Computed properties of HfRuCl6 (P-31m)

HfRuCl6 was modelled from HfRuI6 (P-31m; itself a constructed crystal) by replacing I by Cl.

The geometry is from r2SCAN+rVV10 (VASP, 450 eV cutoff) under symmetry constraints. Single-point runs followed with the hybrid HSE06 (Quantum ESPRESSO) and the hybrid B1WC (VASP). Values from rev-vdW-DF2 (Quantum ESPRESSO) follow a separate relaxation.

Computing times, on virtual CPUs of a shared Intel Xeon server
Method | k-points | One run
r2SCAN+rVV10 (VASP) | 5×5×4 | not given
rev-vdW-DF2 (Quantum ESPRESSO) | 5×5×4 | 2.2 min on 8 CPUs
r2SCAN (VASP) | 5×5×4 | not given
TASK (GPAW) | 5×5×4 | not given
B1WC (VASP) | 3×3×2 | not given
HSE06 (Quantum ESPRESSO) | 3×3×2 | 5.1 min on 8 CPUs
PBEsol+DMFT (w2dynamics) | 6×6×6 | not given
One run is the wall time to compute the 8-atom cell from scratch, at fixed geometry with those k-points, plus any analysis of its bands, orbitals and charges, which differs between methods. DMFT's k-points and times are for primitive cells, which can have fewer atoms, and one run covers its bands and all the iterations of its loop.

B1WC is a global hybrid on the Wu-Cohen GGA, made for ferroelectric oxides.

The crystal is trigonal (P-31m). Its primitive cell in extended XYZ format, in Å:
8
Lattice="6.1661 0 0 -3.0831 5.34 0 0 0 5.8333" pbc="T T T"
Ru 0 0 2.917
Cl 1.944 0 1.499
Cl 4.223 0 4.334
Cl -0.972 1.683 1.499
Cl -2.111 3.657 4.334
Cl 2.111 3.657 1.499
Cl 0.972 1.683 4.334
Hf 0 0 0

At 0 K, rev-vdW-DF2 in the program VASP finds no imaginary vibration at the zone centre.

Property | r2SCAN+rVV10 | HSE06 | rev-vdW-DF2 | B1WC
Band gap (eV) | 2.00 | 3.12 | 1.56 | 3.15
Formation energy (eV/atom) | −1.602 | n/a | −1.455 | n/a
Volume per atom (Å³) | 24.01 | n/a | 24.55 | n/a
Bulk modulus (GPa) | 19 | n/a | 15 | n/a
Shear modulus (GPa) | 10 | n/a | 9 | n/a

In r2SCAN+rVV10 the gap is direct; the valence edge is mainly Ru d; the conduction edge is mainly Ru d and Hf d. Dynamical mean-field theory (PBEsol+DMFT in w2dynamics; U = 4.8 eV and J = 0.62 eV on Ru d; a static U of 4 eV on Cl p) describes the paramagnet at 600 K. Such results depend on U and J, and a gap is typically 0.6 eV off. The paramagnet is an insulator, whose states are 83% Ru d just below the gap and 59% just above. It has a gap of about 1.9 eV and no large unscreened d moment.